Relaxed point defects in SSe8 (C2)

Each is one defect in a periodic cell, named by the atoms that it adds and removes. Nearby atoms may have rearranged, and its site needn't be the most stable one. Unless it was free, the lattice is the bulk crystal's, which may come from another functional.

One Se vacancy (S8Se63, charge +2), relaxed in r2SCAN+rVV10:
71
Lattice="-7.3947 -8.6917 -0.0072 -7.3947 8.6917 -0.0072 0.066 0 -14.894" pbc="T T T"
S -7.442 -7.84 -14.877
S -11.132 -1.246 -14.901
S -7.316 0.893 -14.898
S -10.873 3.043 -14.841
Se -6.461 -4.791 -13.377
Se -10.21 -2.619 -13.384
Se -2.869 1.783 -13.36
Se -2.74 -2.605 -13.278
Se -6.464 -0.46 -13.328
Se -10.126 1.603 -13.291
Se -6.478 3.852 -13.34
Se -6.847 8.052 -13.338
Se -1.37 -0.97 -12.053
Se -8.112 -4.825 -11.678
Se -11.873 -2.671 -11.696
Se -8.145 -0.482 -11.641
Se -11.849 1.675 -11.643
Se -4.54 1.732 -11.649
Se -8.18 3.834 -11.648
Se -4.651 -2.658 -11.515
Se -10.98 -1.168 -10.055
Se -7.28 -3.32 -10.004
Se -7.331 0.996 -9.951
Se -11.012 3.151 -9.989
Se -3.647 3.172 -9.972
Se -7.35 5.323 -9.981
Se -3.79 -1.231 -9.883
Se -10.173 -2.574 -8.361
Se -6.468 -4.855 -8.318
Se -10.134 1.704 -8.299
Se -2.811 1.664 -8.335
Se -6.479 3.859 -8.294
Se -2.822 -2.69 -8.239
Se -6.546 -0.497 -8.243
Se -13.432 -0.912 -7.905
Se -8.172 -4.787 -6.669
Se -4.509 1.641 -6.657
Se -4.511 -2.677 -6.565
Se -12.003 -2.515 -6.645
Se -0.509 -0.599 -6.558
Se -8.245 -0.428 -6.574
Se -11.837 1.773 -6.616
Se -8.182 3.867 -6.608
Se -7.38 -3.31 -4.977
Se -3.723 3.182 -5.02
Se -7.311 -7.642 -4.948
Se -3.64 -1.179 -4.928
Se -11.101 -1.001 -4.916
Se -7.363 1.026 -4.911
Se -11.034 3.217 -4.925
Se -7.317 5.292 -4.91
Se -6.531 -4.773 -3.273
Se -10.361 -2.577 -3.294
Se -2.749 -2.65 -3.266
Se -2.839 1.768 -3.306
Se -6.457 3.797 -3.251
Se -6.558 -0.493 -3.237
Se -13.931 -0.413 -3.237
Se -10.266 1.662 -3.23
Se -8.238 -4.743 -1.599
Se -4.43 -2.674 -1.557
Se -12.03 -2.576 -1.581
Se -8.245 -0.442 -1.558
Se -0.888 -0.44 -1.618
Se -4.52 1.702 -1.621
Se -8.202 3.787 -1.625
Se -11.924 1.822 -1.516
S -3.744 3.113 -0.054
S -7.389 -3.416 -0.031
S -3.723 -1.27 -0.003
S -7.43 5.145 -0.049

One Se vacancy (S8Se63, charge -2), loosely relaxed in r2SCAN+rVV10:
71
Lattice="-7.3947 -8.6917 -0.0072 -7.3947 8.6917 -0.0072 0.066 0 -14.894" pbc="T T T"
S -7.267 -7.717 -14.859
S -11.095 3.057 -14.864
S -7.268 -3.516 -14.827
S -10.74 -1.493 -14.797
Se -2.852 -2.608 -13.359
Se -9.692 -2.992 -13.272
Se -6.505 -0.488 -13.349
Se -13.849 -0.442 -13.304
Se -10.198 1.712 -13.308
Se -2.84 1.701 -13.338
Se -6.524 3.88 -13.345
Se -7.997 -4.921 -11.725
Se -11.627 -2.784 -11.712
Se -4.582 -2.747 -11.678
Se -8.192 -0.525 -11.673
Se -0.778 -0.366 -11.653
Se -11.906 1.742 -11.653
Se -4.555 1.713 -11.659
Se -8.219 3.924 -11.649
Se -7.44 -7.455 -10.06
Se -7.296 -3.488 -10.024
Se -10.939 -1.304 -10.033
Se -3.756 -1.23 -10.033
Se -7.401 1.01 -10.015
Se -11.052 3.177 -9.968
Se -3.747 3.178 -9.975
Se -7.344 5.393 -9.991
Se -6.503 -4.912 -8.263
Se -10.089 -2.742 -8.307
Se -2.85 -2.624 -8.321
Se -6.549 -0.454 -8.324
Se -13.932 -0.338 -8.342
Se -10.189 1.671 -8.305
Se -2.913 1.682 -8.294
Se -6.54 3.889 -8.314
Se -8.215 -4.892 -6.596
Se -11.826 -2.664 -6.633
Se -4.558 -2.673 -6.636
Se -8.245 -0.457 -6.647
Se -0.769 -0.387 -6.62
Se -11.868 1.659 -6.604
Se -4.609 1.694 -6.612
Se -8.256 3.918 -6.631
Se -7.384 -3.359 -4.983
Se -7.44 1.036 -4.97
Se -7.423 5.388 -4.953
Se -7.336 -7.653 -4.899
Se -11.006 -1.262 -4.926
Se -3.749 -1.191 -4.937
Se -11.05 3.139 -4.934
Se -3.741 3.162 -4.937
Se -6.542 -4.801 -3.258
Se -6.608 -0.456 -3.285
Se -6.586 3.901 -3.273
Se -10.116 -2.792 -3.233
Se -2.976 -2.648 -3.224
Se -13.911 -0.482 -3.213
Se -10.208 1.68 -3.217
Se -2.912 1.694 -3.246
Se -8.294 -0.468 -1.586
Se -4.622 1.707 -1.581
Se -8.275 3.907 -1.575
Se -8.15 -4.778 -1.481
Se -4.741 -2.659 -1.543
Se -11.764 -2.634 -1.491
Se -0.804 -0.349 -1.516
Se -11.919 1.692 -1.541
S -3.817 -1.305 -0.026
S -7.454 0.862 -0.022
S -3.75 3.039 -0.016
S -7.405 5.239 -0.02

One Se vacancy (S8Se63, charge -4), relaxed in r2SCAN+rVV10:
71
Lattice="-7.3947 -8.6917 -0.0072 -7.3947 8.6917 -0.0072 0.066 0 -14.894" pbc="T T T"
S -7.145 -3.405 -14.871
S -10.624 -1.558 -14.79
S -6.874 -7.491 -14.59
Se -2.991 -2.537 -13.492
Se -2.838 1.344 -13.537
Se -6.56 -0.368 -13.369
Se -6.535 3.897 -13.35
Se -9.555 -3.064 -13.28
Se -13.581 -0.454 -13.26
Se -10.232 1.717 -13.335
Se -7.924 -4.963 -11.771
Se -4.627 -2.703 -11.75
Se -11.487 -2.93 -11.736
Se -8.254 -0.502 -11.677
Se -0.6 -0.411 -11.701
Se -8.233 4.026 -11.682
Se -11.908 1.696 -11.619
Se -4.654 1.845 -11.613
Se -3.802 -1.115 -10.155
Se -7.402 -7.547 -10.021
Se -7.3 -3.549 -10.035
Se -10.893 -1.406 -10.047
Se -7.619 1.076 -10.017
Se -3.678 3.187 -9.965
Se -7.296 5.474 -10.034
Se -11.065 3.152 -9.926
Se -2.869 -2.507 -8.432
Se -6.621 -0.371 -8.399
Se -6.525 -4.97 -8.253
Se -9.978 -2.774 -8.298
Se -13.88 -0.389 -8.326
Se -10.285 1.612 -8.252
Se -2.917 1.629 -8.305
Se -6.538 3.985 -8.31
Se -4.548 -2.608 -6.73
Se -8.232 -4.951 -6.571
Se -11.738 -2.661 -6.622
Se -8.237 -0.493 -6.639
Se -0.771 -0.492 -6.628
Se -4.62 1.677 -6.625
Se -8.207 4.12 -6.623
Se -11.974 1.624 -6.538
Se -3.758 -1.139 -4.992
Se -7.464 1.087 -5.009
Se -7.331 -3.471 -4.95
Se -10.849 -1.325 -4.902
Se -11.088 3.127 -4.916
Se -3.7 3.099 -4.95
Se -7.307 5.667 -4.916
Se -7.413 -7.894 -4.765
Se -2.966 -2.589 -3.296
Se -6.625 -0.412 -3.348
Se -10.225 1.647 -3.25
Se -6.583 4.043 -3.298
Se -6.579 -4.983 -3.222
Se -10.045 -2.859 -3.213
Se -13.934 -0.681 -3.193
Se -2.874 1.654 -3.229
Se -4.815 -2.759 -1.702
Se -8.307 -0.471 -1.633
Se -11.972 1.465 -1.604
Se -4.706 1.744 -1.647
Se -8.271 4.017 -1.611
Se -11.709 -2.679 -1.466
Se -8.085 -4.791 -1.396
Se -1.35 0.333 -0.55
S -4.077 -1.329 -0.175
S -7.537 0.917 -0.072
S -11.236 2.938 -0.043
S -3.801 2.884 -0.007
S -7.401 5.31 -0.037

One Se vacancy (S8Se63, charge -6), loosely relaxed in r2SCAN+rVV10:
71
Lattice="-7.3947 -8.6917 -0.0072 -7.3947 8.6917 -0.0072 0.066 0 -14.894" pbc="T T T"
S -7.054 -3.407 -14.861
S -11.186 2.934 -14.9
S -10.657 -1.555 -14.793
S -6.85 -7.475 -14.568
Se -2.794 1.346 -13.576
Se -3.005 -2.562 -13.483
Se -6.582 -0.36 -13.372
Se -6.447 3.99 -13.416
Se -9.534 -3.085 -13.278
Se -10.199 1.702 -13.329
Se -13.578 -0.405 -13.178
Se -8.01 -5 -11.773
Se -11.416 -2.928 -11.702
Se -4.641 -2.729 -11.75
Se -0.611 -0.363 -11.652
Se -8.096 3.987 -11.687
Se -8.281 -0.549 -11.645
Se -4.632 1.903 -11.617
Se -11.769 1.791 -11.526
Se -3.835 -1.127 -10.153
Se -7.344 -7.481 -9.964
Se -7.386 -3.64 -9.968
Se -7.225 5.487 -10.026
Se -10.718 -1.562 -9.945
Se -7.533 0.941 -9.948
Se -10.634 3.122 -9.904
Se -3.69 3.245 -9.937
Se -6.194 -5.016 -8.535
Se -2.871 -2.488 -8.465
Se -6.614 -0.565 -8.357
Se -13.776 -0.364 -8.322
Se -2.992 1.675 -8.263
Se -6.48 4.017 -8.313
Se -9.631 -3.104 -8.163
Se -10.089 1.532 -8.233
Se -4.641 -2.818 -6.786
Se -0.73 -0.464 -6.668
Se -4.804 1.662 -6.657
Se -11.912 -2.519 -6.572
Se -8.336 -0.728 -6.632
Se -11.896 1.726 -6.593
Se -8.275 4.114 -6.649
Se -8.505 -4.723 -6.427
Se -3.871 -1.252 -5.076
Se -7.605 0.996 -5.076
Se -7.199 -3.431 -4.974
Se -4.079 3.185 -5.01
Se -10.871 -1.295 -4.922
Se -11.04 3.192 -4.928
Se -7.48 5.608 -4.947
Se -7.459 -7.819 -4.829
Se -6.667 -0.347 -3.358
Se -3.059 1.779 -3.351
Se -6.541 -4.985 -3.252
Se -3.005 -2.573 -3.329
Se -6.762 4.015 -3.283
Se -10.095 -2.857 -3.25
Se -13.932 -0.535 -3.217
Se -10.231 1.693 -3.236
Se -4.86 -2.768 -1.687
Se -8.344 -0.48 -1.632
Se -11.992 1.492 -1.603
Se -4.747 1.768 -1.64
Se -11.728 -2.665 -1.479
Se -8.403 4.097 -1.534
Se -8.012 -4.781 -1.387
Se -1.309 0.355 -0.565
S -4.061 -1.353 -0.175
S -7.567 0.906 -0.064
S -3.758 2.89 -0.028
S -7.425 5.407 -0.038

One Se vacancy (S8Se63, charge +1, atomic moments summing to 0.6 μB), loosely relaxed in r2SCAN+rVV10:
71
Lattice="-7.3947 -8.6917 -0.0072 -7.3947 8.6917 -0.0072 0.066 0 -14.894" pbc="T T T"
S -7.418 -7.882 -14.88
S -11.122 -1.273 -14.901
S -3.665 -1.257 -14.884
S -7.368 0.889 -14.872
S -10.871 3.023 -14.841
Se -6.397 -4.802 -13.368
Se -10.178 -2.604 -13.361
Se -6.484 3.839 -13.357
Se -2.722 -2.582 -13.278
Se -6.504 -0.444 -13.296
Se -10.19 1.576 -13.276
Se -2.847 1.777 -13.33
Se -6.81 8.019 -13.339
Se -1.337 -0.984 -12.044
Se -8.036 -4.827 -11.661
Se -11.853 -2.666 -11.672
Se -8.183 3.826 -11.664
Se -8.185 -0.482 -11.599
Se -11.916 1.673 -11.628
Se -4.526 1.754 -11.63
Se -4.664 -2.662 -11.475
Se -7.157 -3.333 -10.001
Se -11.05 -1.179 -9.998
Se -11.036 3.112 -9.96
Se -3.634 3.209 -9.967
Se -7.355 5.329 -9.995
Se -3.775 -1.218 -9.87
Se -7.353 1.008 -9.927
Se -6.409 -4.887 -8.296
Se -10.125 -2.621 -8.335
Se -13.886 -0.366 -8.302
Se -10.212 1.629 -8.284
Se -2.769 1.709 -8.328
Se -6.495 3.861 -8.315
Se -2.804 -2.679 -8.236
Se -6.553 -0.471 -8.224
Se -8.123 -4.786 -6.655
Se -11.847 -2.678 -6.689
Se -4.499 -2.669 -6.564
Se -8.259 -0.451 -6.556
Se -0.679 -0.403 -6.647
Se -11.949 1.663 -6.635
Se -4.446 1.702 -6.632
Se -8.196 3.857 -6.637
Se -7.34 -3.302 -4.966
Se -11.111 -1.182 -4.982
Se -3.618 3.196 -4.962
Se -7.339 5.345 -4.992
Se -7.306 -7.61 -4.912
Se -3.663 -1.173 -4.917
Se -7.38 1.009 -4.893
Se -11.079 3.131 -4.944
Se -6.473 -4.756 -3.259
Se -2.759 -2.658 -3.273
Se -10.26 -2.628 -3.267
Se -13.92 -0.448 -3.266
Se -6.467 3.871 -3.321
Se -6.576 -0.488 -3.207
Se -10.306 1.643 -3.238
Se -2.829 1.722 -3.248
Se -8.193 3.787 -1.671
Se -8.17 -4.747 -1.574
Se -11.97 -2.622 -1.593
Se -0.857 -0.49 -1.619
Se -4.535 1.749 -1.579
Se -4.418 -2.678 -1.544
Se -8.279 -0.461 -1.537
Se -11.952 1.804 -1.513
S -7.417 5.129 -0.078
S -7.343 -3.413 -0.007
S -3.706 3.128 -0.017

One Se vacancy (S8Se63, charge -1, atomic moments summing to 0.6 μB), loosely relaxed in r2SCAN+rVV10:
71
Lattice="-7.3947 -8.6917 -0.0072 -7.3947 8.6917 -0.0072 0.066 0 -14.894" pbc="T T T"
S -7.273 -7.734 -14.864
S -10.854 -1.437 -14.851
S -11.074 3.042 -14.859
S -7.355 -3.632 -14.764
Se -6.491 -0.493 -13.353
Se -9.918 -2.869 -13.286
Se -2.814 -2.626 -13.333
Se -13.85 -0.456 -13.326
Se -10.177 1.691 -13.309
Se -2.833 1.717 -13.34
Se -6.524 3.883 -13.347
Se -8.029 -4.81 -11.766
Se -11.743 -2.716 -11.678
Se -4.533 -2.697 -11.672
Se -8.177 -0.519 -11.668
Se -0.769 -0.409 -11.658
Se -11.886 1.721 -11.656
Se -4.536 1.709 -11.659
Se -8.211 3.899 -11.649
Se -7.382 -7.544 -10.035
Se -7.363 -3.464 -10.02
Se -10.968 -1.258 -10
Se -3.719 -1.192 -10.011
Se -7.374 0.989 -9.999
Se -11.046 3.171 -9.972
Se -3.708 3.179 -9.985
Se -7.357 5.379 -9.987
Se -6.483 -4.904 -8.273
Se -10.155 -2.732 -8.29
Se -2.832 -2.623 -8.307
Se -6.523 -0.482 -8.313
Se -13.915 -0.362 -8.339
Se -10.194 1.673 -8.304
Se -2.875 1.688 -8.306
Se -6.54 3.887 -8.305
Se -8.187 -4.884 -6.601
Se -11.891 -2.65 -6.632
Se -4.529 -2.661 -6.626
Se -8.224 -0.498 -6.64
Se -0.78 -0.39 -6.621
Se -11.878 1.681 -6.606
Se -4.571 1.698 -6.623
Se -8.255 3.9 -6.631
Se -7.42 0.998 -4.967
Se -7.436 5.377 -4.95
Se -7.334 -7.646 -4.913
Se -7.357 -3.4 -4.937
Se -11.05 -1.213 -4.947
Se -3.717 -1.176 -4.935
Se -11.051 3.145 -4.924
Se -3.719 3.169 -4.947
Se -10.181 -2.722 -3.267
Se -6.57 -0.48 -3.282
Se -2.885 1.693 -3.262
Se -6.59 3.891 -3.273
Se -6.501 -4.841 -3.233
Se -2.931 -2.646 -3.219
Se -13.919 -0.472 -3.233
Se -10.214 1.666 -3.226
Se -8.253 -0.502 -1.586
Se -4.594 1.694 -1.594
Se -8.28 3.882 -1.581
Se -8.205 -4.769 -1.499
Se -11.844 -2.638 -1.539
Se -4.639 -2.637 -1.532
Se -0.81 -0.36 -1.529
Se -11.914 1.686 -1.538
S -3.732 -1.287 -0.006
S -7.429 0.85 -0.026
S -3.753 3.04 -0.026
S -7.432 5.23 -0.025

One Se vacancy (S8Se63, charge -3, atomic moments summing to 0.7 μB), loosely relaxed in r2SCAN+rVV10:
71
Lattice="-7.3947 -8.6917 -0.0072 -7.3947 8.6917 -0.0072 0.066 0 -14.894" pbc="T T T"
S -7.215 -3.455 -14.806
S -10.679 -1.534 -14.803
S -6.8 -7.519 -14.573
Se -2.746 1.316 -13.626
Se -2.977 -2.532 -13.477
Se -6.559 -0.387 -13.368
Se -6.524 3.908 -13.364
Se -9.701 -2.987 -13.282
Se -10.2 1.719 -13.331
Se -13.559 -0.491 -13.235
Se -8.065 -4.984 -11.684
Se -11.606 -2.869 -11.694
Se -4.61 -2.671 -11.746
Se -8.252 -0.486 -11.681
Se -0.597 -0.447 -11.697
Se -8.225 4.002 -11.691
Se -11.878 1.721 -11.626
Se -4.616 1.799 -11.617
Se -3.796 -1.095 -10.129
Se -7.345 -7.62 -9.994
Se -7.34 -3.557 -10.015
Se -10.945 -1.36 -10.02
Se -7.556 1.061 -10.02
Se -3.66 3.139 -10.01
Se -7.335 5.453 -10.023
Se -11.041 3.18 -9.941
Se -2.88 -2.504 -8.405
Se -6.606 -0.412 -8.395
Se -6.496 -4.957 -8.252
Se -10.077 -2.767 -8.276
Se -13.877 -0.45 -8.294
Se -2.846 1.605 -8.324
Se -10.238 1.65 -8.273
Se -6.541 3.957 -8.322
Se -4.554 -2.607 -6.71
Se -8.241 -0.486 -6.66
Se -4.559 1.676 -6.667
Se -8.211 -4.944 -6.581
Se -11.808 -2.665 -6.597
Se -0.787 -0.483 -6.612
Se -11.921 1.637 -6.558
Se -8.227 4.059 -6.641
Se -3.753 -1.132 -4.984
Se -7.43 1.064 -5.026
Se -3.693 3.122 -4.984
Se -7.355 -3.461 -4.936
Se -10.919 -1.304 -4.888
Se -11.081 3.154 -4.933
Se -7.377 5.575 -4.945
Se -7.356 -7.84 -4.784
Se -2.985 -2.593 -3.281
Se -6.602 -0.43 -3.349
Se -10.174 1.691 -3.27
Se -2.843 1.684 -3.282
Se -6.586 4.008 -3.302
Se -6.579 -4.952 -3.202
Se -10.1 -2.838 -3.209
Se -14.116 -0.594 -3.096
Se -4.804 -2.748 -1.679
Se -4.658 1.711 -1.683
Se -8.282 -0.46 -1.645
Se -11.895 1.527 -1.612
Se -8.272 3.994 -1.612
Se -11.759 -2.679 -1.475
Se -8.12 -4.787 -1.389
Se -1.254 0.333 -0.614
S -4.051 -1.313 -0.162
S -7.497 0.916 -0.08
S -3.774 2.857 -0.046
S -11.186 2.973 -0.036
S -7.421 5.305 -0.043

One S vacancy (S7Se64, charge +2), relaxed in r2SCAN+rVV10:
71
Lattice="-7.3947 -8.6917 -0.0072 -7.3947 8.6917 -0.0072 0.066 0 -14.894" pbc="T T T"
S -3.741 -1.352 -14.84
Se -10.121 -2.65 -13.379
Se -2.805 1.671 -13.371
Se -6.493 -4.885 -13.339
Se -2.796 -2.69 -13.288
Se -6.512 -0.496 -13.314
Se -10.107 1.728 -13.319
Se -6.49 3.884 -13.336
Se -13.326 -0.909 -12.94
Se -8.166 -4.834 -11.65
Se -11.959 -2.543 -11.658
Se -4.516 1.633 -11.695
Se -4.478 -2.678 -11.609
Se -8.191 -0.447 -11.629
Se -11.78 1.765 -11.614
Se -8.17 3.889 -11.632
Se -7.811 8.098 -11.625
Se -7.241 -7.664 -9.971
Se -7.35 -3.343 -9.979
Se -3.609 -1.158 -9.988
Se -7.341 1.025 -9.966
Se -3.739 3.161 -10.044
Se -11.022 -1.054 -9.937
Se -10.99 3.235 -9.932
Se -7.303 5.311 -9.927
Se -6.498 -4.796 -8.277
Se -10.308 -2.627 -8.304
Se -2.735 -2.614 -8.302
Se -6.513 -0.479 -8.29
Se -13.866 -0.433 -8.259
Se -2.823 1.753 -8.343
Se -6.488 3.802 -8.26
Se -10.212 1.683 -8.241
Se -0.841 -0.434 -6.656
Se -4.514 1.673 -6.662
Se -8.231 -4.786 -6.627
Se -11.995 -2.602 -6.611
Se -4.419 -2.618 -6.61
Se -8.204 -0.458 -6.616
Se -11.895 1.789 -6.557
Se -8.234 3.82 -6.639
Se -3.699 -1.049 -4.993
Se -7.374 1.026 -4.951
Se -3.749 3.224 -4.982
Se -7.421 5.32 -4.976
Se -7.484 -7.667 -4.944
Se -7.391 -3.329 -4.942
Se -11.136 -1.149 -4.934
Se -10.974 3.171 -4.855
Se -6.564 -4.826 -3.265
Se -10.26 -2.672 -3.299
Se -6.515 -0.462 -3.28
Se -2.943 1.756 -3.296
Se -6.562 3.884 -3.263
Se -6.888 8.106 -3.277
Se -2.746 -2.532 -3.243
Se -10.197 1.61 -3.213
Se -1.371 -0.902 -1.961
Se -8.235 -4.85 -1.57
Se -11.93 -2.653 -1.608
Se -8.195 -0.486 -1.594
Se -4.617 1.724 -1.588
Se -8.254 3.9 -1.565
Se -4.584 -2.63 -1.53
Se -11.912 1.664 -1.544
S -10.957 -1.345 -0.066
S -7.393 -3.49 -0.008
S -7.392 0.857 -0.011
S -11.075 3.027 -0.018
S -3.733 3.03 -0.008
S -7.412 5.247 -0.007

One S vacancy (S7Se64, charge -2), relaxed in r2SCAN+rVV10:
71
Lattice="-7.3947 -8.6917 -0.0072 -7.3947 8.6917 -0.0072 0.066 0 -14.894" pbc="T T T"
S -11.001 -1.324 -14.882
S -11.107 2.942 -14.898
Se -6.493 -4.96 -13.352
Se -6.495 4.005 -13.362
Se -10.093 -2.697 -13.321
Se -2.855 -2.65 -13.342
Se -6.487 -0.476 -13.339
Se -13.728 -0.323 -13.325
Se -10.334 1.599 -13.318
Se -2.607 1.631 -13.334
Se -4.557 -2.688 -11.666
Se -0.656 -0.355 -11.741
Se -12.123 1.44 -11.722
Se -4.333 1.715 -11.692
Se -8.166 3.937 -11.678
Se -8.168 -4.876 -11.648
Se -11.74 -2.767 -11.63
Se -8.179 -0.489 -11.643
Se -7.342 -3.356 -9.989
Se -11.019 -1.211 -9.976
Se -3.698 -1.176 -10.02
Se -7.335 0.992 -9.977
Se -11.142 3.051 -10.024
Se -3.573 3.169 -9.972
Se -7.364 5.455 -10.019
Se -7.302 -7.685 -9.94
Se -6.508 -4.817 -8.288
Se -10.145 -2.659 -8.257
Se -2.885 -2.64 -8.326
Se -13.885 -0.523 -8.269
Se -6.518 -0.492 -8.286
Se -2.757 1.644 -8.284
Se -10.293 1.666 -8.313
Se -6.512 3.974 -8.312
Se -8.235 -4.805 -6.617
Se -4.574 -2.651 -6.638
Se -11.85 -2.638 -6.586
Se -8.231 -0.48 -6.605
Se -0.84 -0.507 -6.637
Se -11.985 1.666 -6.615
Se -4.453 1.704 -6.602
Se -8.173 3.98 -6.617
Se -7.432 -7.681 -4.983
Se -7.384 -3.353 -4.933
Se -11.063 -1.166 -4.898
Se -3.713 -1.185 -4.938
Se -7.406 0.997 -4.925
Se -3.597 3.073 -4.906
Se -11.132 3.16 -4.944
Se -7.351 5.469 -4.916
Se -6.559 -4.88 -3.268
Se -2.921 -2.698 -3.271
Se -10.177 -2.669 -3.245
Se -6.567 -0.492 -3.25
Se -14.088 -0.383 -3.175
Se -2.592 1.447 -3.167
Se -10.369 1.691 -3.22
Se -6.526 3.948 -3.243
Se -8.236 -4.892 -1.561
Se -4.604 -2.686 -1.592
Se -11.878 -2.648 -1.566
Se -8.258 -0.472 -1.557
Se -12.102 1.618 -1.577
Se -4.379 1.639 -1.587
Se -8.2 4.034 -1.553
Se -0.916 -0.126 -1.506
S -7.376 -3.549 -0.007
S -3.764 -1.328 -0.025
S -7.401 0.884 -0.006
S -3.612 2.982 -0.024
S -7.385 5.429 -0.011

One S vacancy (S7Se64, charge +1, atomic moments summing to 0.6 μB), loosely relaxed in r2SCAN+rVV10:
71
Lattice="-7.3947 -8.6917 -0.0072 -7.3947 8.6917 -0.0072 0.066 0 -14.894" pbc="T T T"
S -7.37 0.866 -14.883
S -11.029 2.987 -14.883
S -7.317 5.236 -14.899
S -3.742 -1.348 -14.841
Se -10.108 -2.67 -13.358
Se -13.804 -0.274 -13.355
Se -2.77 1.703 -13.377
Se -6.413 -4.927 -13.319
Se -2.777 -2.668 -13.293
Se -6.53 -0.465 -13.296
Se -10.192 1.65 -13.298
Se -6.491 3.862 -13.338
Se -8.114 -4.833 -11.65
Se -11.811 -2.695 -11.694
Se -0.6 -0.356 -11.711
Se -4.45 1.677 -11.669
Se -8.184 3.876 -11.655
Se -4.464 -2.67 -11.613
Se -8.215 -0.468 -11.61
Se -11.907 1.654 -11.631
Se -7.309 -3.334 -9.983
Se -11.041 -1.209 -9.991
Se -3.629 -1.149 -9.982
Se -3.626 3.16 -9.991
Se -7.315 5.362 -10.009
Se -7.244 -7.608 -9.917
Se -7.358 1.006 -9.945
Se -11.031 3.148 -9.946
Se -6.436 -4.769 -8.27
Se -10.207 -2.675 -8.283
Se -2.74 -2.622 -8.316
Se -13.852 -0.451 -8.276
Se -6.531 -0.486 -8.265
Se -2.813 1.692 -8.284
Se -6.488 3.876 -8.327
Se -10.252 1.666 -8.244
Se -8.217 3.827 -6.685
Se -8.163 -4.794 -6.614
Se -11.928 -2.647 -6.628
Se -4.402 -2.634 -6.603
Se -8.238 -0.49 -6.599
Se -0.802 -0.486 -6.64
Se -4.534 1.697 -6.623
Se -11.921 1.785 -6.547
Se -3.695 -1.062 -4.969
Se -7.403 5.304 -4.994
Se -7.46 -7.707 -4.932
Se -7.351 -3.333 -4.926
Se -11.128 -1.173 -4.938
Se -7.424 1.007 -4.928
Se -10.967 3.178 -4.855
Se -3.718 3.219 -4.949
Se -6.507 -4.848 -3.264
Se -10.231 -2.654 -3.276
Se -14.241 -0.624 -3.273
Se -2.925 1.74 -3.263
Se -6.568 3.862 -3.272
Se -2.719 -2.526 -3.237
Se -6.568 -0.465 -3.245
Se -10.256 1.604 -3.201
Se -1.314 -0.92 -1.923
Se -11.917 -2.648 -1.591
Se -8.252 -0.5 -1.553
Se -4.613 1.738 -1.568
Se -8.25 3.899 -1.568
Se -8.153 -4.839 -1.546
Se -4.567 -2.656 -1.523
Se -11.975 1.667 -1.537
S -7.233 -3.512 -0.007
S -11.077 -1.328 -0.014
S -3.728 3.058 -0.011

One S vacancy (S7Se64, charge -1, atomic moments summing to 0.7 μB), relaxed in r2SCAN+rVV10:
71
Lattice="-7.3947 -8.6917 -0.0072 -7.3947 8.6917 -0.0072 0.066 0 -14.894" pbc="T T T"
S -10.995 -1.321 -14.892
S -11.057 2.986 -14.895
Se -13.955 -0.255 -13.471
Se -2.662 1.649 -13.351
Se -6.487 -4.919 -13.341
Se -10.135 -2.673 -13.317
Se -2.816 -2.656 -13.345
Se -6.495 -0.455 -13.333
Se -10.253 1.642 -13.32
Se -6.483 3.936 -13.346
Se -4.519 -2.676 -11.672
Se -0.669 -0.428 -11.72
Se -12.022 1.543 -11.705
Se -4.381 1.682 -11.687
Se -8.166 3.907 -11.667
Se -8.164 -4.858 -11.643
Se -11.826 -2.681 -11.643
Se -8.174 -0.452 -11.634
Se -7.334 -3.353 -9.986
Se -11.028 -1.199 -9.966
Se -3.673 -1.192 -10.008
Se -7.324 1.031 -9.973
Se -11.112 3.062 -10.012
Se -3.607 3.143 -9.981
Se -7.347 5.41 -10.004
Se -7.323 -7.663 -9.943
Se -6.495 -4.813 -8.288
Se -10.175 -2.674 -8.271
Se -2.842 -2.673 -8.325
Se -13.903 -0.494 -8.291
Se -6.507 -0.46 -8.286
Se -10.251 1.674 -8.297
Se -2.777 1.651 -8.287
Se -6.511 3.922 -8.302
Se -8.206 -4.803 -6.619
Se -11.88 -2.669 -6.596
Se -4.534 -2.665 -6.639
Se -8.211 -0.454 -6.609
Se -0.832 -0.504 -6.625
Se -11.956 1.672 -6.608
Se -4.485 1.698 -6.601
Se -8.199 3.93 -6.625
Se -7.433 -7.686 -4.97
Se -7.376 -3.359 -4.924
Se -11.07 -1.192 -4.917
Se -3.692 -1.195 -4.949
Se -7.406 1.033 -4.933
Se -11.106 3.15 -4.932
Se -3.613 3.084 -4.898
Se -7.38 5.41 -4.93
Se -6.542 -4.878 -3.261
Se -2.872 -2.678 -3.265
Se -6.549 -0.455 -3.263
Se -10.205 -2.674 -3.241
Se -14.074 -0.454 -3.184
Se -2.729 1.556 -3.202
Se -10.331 1.667 -3.221
Se -6.544 3.91 -3.249
Se -8.213 -4.901 -1.557
Se -4.568 -2.668 -1.591
Se -11.902 -2.646 -1.561
Se -8.236 -0.455 -1.569
Se -4.482 1.684 -1.567
Se -8.22 3.967 -1.558
Se -0.81 -0.318 -1.456
Se -12.042 1.66 -1.547
S -7.379 -3.537 -0.009
S -3.735 -1.323 -0.02
S -7.412 0.9 -0.007
S -3.654 3.002 -0.006
S -7.386 5.336 -0.006
